Relaxed structures: Pnma SrY2O4(001) on Pmc21 ScAlN2(010) [wurtzite (10-10)]

1 cell of SrY2O4(001) on 2 of ScAlN2(010), with [010] along [100]; the film is strained by −1.6% and −2.4% in the plane and +1.4% along its normal. The learned potential PET-MAD placed the film on the substrate, for up to three pairs of terminations. DFT then relaxed up to 6 Å on each side of the interface, with the rest of the substrate held and the rest of the film rigid, and the same atoms of each slab alone.

The interface (16 Al, 32 N, 32 O, 16 Sc, 8 Sr and 16 Y atoms), relaxed in r2SCAN+rVV10:
120
Lattice="3.3217 0 0 0 9.8678 0 0 0 60.48" pbc="T T F"
N 3.315 2.862 7.188
Sc 3.316 4.903 7.163
N 3.315 7.796 7.188
Sc 3.316 9.837 7.163
Al 1.654 2.433 8.025
Al 1.654 7.367 8.025
N 1.654 0.511 8.17
N 1.654 5.445 8.17
N 1.655 2.97 9.839
N 1.655 7.904 9.839
Al 1.656 4.844 9.959
Al 1.656 9.778 9.959
N 3.317 0.309 10.864
Sc 3.318 2.473 10.911
N 3.317 5.243 10.864
Sc 3.318 7.407 10.911
Sc 0 0.003 12.981
N 0 2.775 13.029
Sc 0 4.937 12.981
N 0 7.709 13.029
Al 1.661 2.375 13.956
Al 1.661 7.309 13.956
N 1.661 0.497 14.075
N 1.661 5.431 14.075
N 1.661 2.964 15.727
N 1.661 7.898 15.727
Al 1.661 4.842 15.846
Al 1.661 9.776 15.846
N 0 0.308 16.773
Sc 0 2.47 16.821
N 0 5.242 16.773
Sc 0 7.404 16.821
Sc 0 0.003 18.896
N 0 2.775 18.944
Sc 0 4.937 18.896
N 0 7.709 18.944
Al 1.661 2.375 19.871
Al 1.661 7.309 19.871
N 1.661 0.497 19.99
N 1.661 5.431 19.99
N 1.661 2.964 21.643
N 1.661 7.898 21.643
Al 1.661 4.842 21.761
Al 1.661 9.776 21.761
N 0 0.308 22.689
Sc 0 2.47 22.736
N 0 5.242 22.689
Sc 0 7.404 22.736
N 0.001 2.748 24.815
Sc 0.001 4.945 24.8
Sc 0.001 9.867 24.826
N 0.001 7.741 24.876
Al 1.662 2.314 25.707
Al 1.662 7.378 25.815
N 1.662 5.497 25.855
N 1.662 0.437 25.954
N 1.662 2.962 27.398
Al 1.662 4.813 27.579
N 1.662 7.917 27.671
Al 1.662 9.856 27.818
Sc 0.002 2.674 28.53
N 0.001 5.111 28.5
Sc 0.001 7.184 28.634
N 0.001 0.521 28.784
O 1.659 3.301 30.199
O 3.32 6.83 30.691
Sr 1.66 1.045 30.998
Y 3.32 4.546 31.027
Y 1.659 7.635 31.864
O 3.32 9.252 32.028
O 3.32 2.506 32.582
O 1.659 5.296 32.673
Y 1.659 3.134 33.968
O 1.659 7.987 33.993
Y 3.32 9.616 34.224
Sr 3.32 6.256 34.688
O 1.659 1.099 34.953
O 3.32 3.851 35.334
O 3.32 8.74 36.245
O 1.659 5.998 36.721
Sr 3.32 1.413 37.031
Y 3.32 4.685 37.52
Y 1.658 8.076 37.526
O 1.658 3.147 37.923
O 1.659 0.241 38.644
O 3.321 7.546 39.064
O 3.321 4.635 39.785
Y 1.659 3.097 40.188
Y 3.32 9.576 40.183
Sr 1.66 6.372 40.676
O 3.319 1.784 40.99
O 1.658 8.911 41.463
O 1.658 3.978 42.269
O 3.319 6.719 42.742
Sr 1.659 1.437 43.056
Y 3.32 4.642 43.55
Y 1.658 8.032 43.545
O 3.319 9.569 43.947
O 3.32 2.609 44.669
O 1.657 5.173 45.088
O 1.657 8.082 45.811
Y 1.658 3.142 46.206
Y 3.319 9.62 46.213
Sr 3.319 6.345 46.701
O 1.659 1.065 47.014
O 3.32 3.807 47.488
O 3.32 8.74 48.294
O 1.659 5.973 48.728
Sr 3.319 1.345 49.113
Y 3.32 4.7 49.56
Y 1.659 8.076 49.571
O 1.658 3.146 49.928
O 1.659 0.196 50.693
O 3.32 7.336 50.992
O 3.319 4.507 51.999
Y 1.66 2.833 52.091
Y 0 9.45 52.387
Sr 1.659 6.307 52.536
O 3.32 1.721 52.832
O 1.661 8.475 53.315

The strained slab of Pnma SrY2O4(001) alone (32 O, 8 Sr and 16 Y atoms), relaxed in r2SCAN+rVV10:
56
Lattice="3.3217 0 0 0 9.8678 0 0 0 36" pbc="T T F"
O 1.659 3.549 6.561
O 3.319 6.641 7.038
Sr 1.658 1.388 7.336
Y 3.32 4.511 7.505
Y 1.658 7.766 7.756
O 3.319 9.437 7.857
O 3.319 2.409 8.869
O 1.659 5.11 9.183
O 1.659 8.063 9.918
Y 1.659 3.132 10.308
Y 3.319 9.617 10.294
Sr 3.319 6.275 10.766
O 1.659 1.023 11.112
O 3.319 3.762 11.594
O 3.319 8.732 12.367
O 1.659 5.991 12.844
Sr 3.32 1.405 13.154
Y 3.319 4.678 13.643
Y 1.658 8.069 13.648
O 1.658 3.14 14.045
O 1.658 0.233 14.767
O 3.321 7.538 15.186
O 3.32 4.627 15.907
Y 1.658 3.09 16.31
Y 3.32 9.568 16.305
Sr 1.659 6.365 16.799
O 3.319 1.777 17.112
O 1.658 8.903 17.585
O 1.658 3.971 18.391
O 3.318 6.711 18.864
Sr 1.658 1.429 19.179
Y 3.32 4.635 19.672
Y 1.658 8.024 19.668
O 3.319 9.561 20.069
O 3.319 2.602 20.792
O 1.657 5.166 21.21
O 1.657 8.075 21.933
Y 1.658 3.134 22.329
Y 3.319 9.613 22.335
Sr 3.319 6.338 22.823
O 1.658 1.058 23.136
O 3.319 3.8 23.61
O 3.319 8.732 24.416
O 1.658 5.966 24.85
Sr 3.319 1.338 25.236
Y 3.319 4.692 25.682
Y 1.658 8.068 25.693
O 1.658 3.138 26.05
O 1.658 0.188 26.815
O 3.32 7.329 27.114
O 3.319 4.5 28.121
Y 1.659 2.826 28.213
Y 3.321 9.442 28.509
Sr 1.658 6.299 28.659
O 3.32 1.713 28.954
O 1.661 8.467 29.437
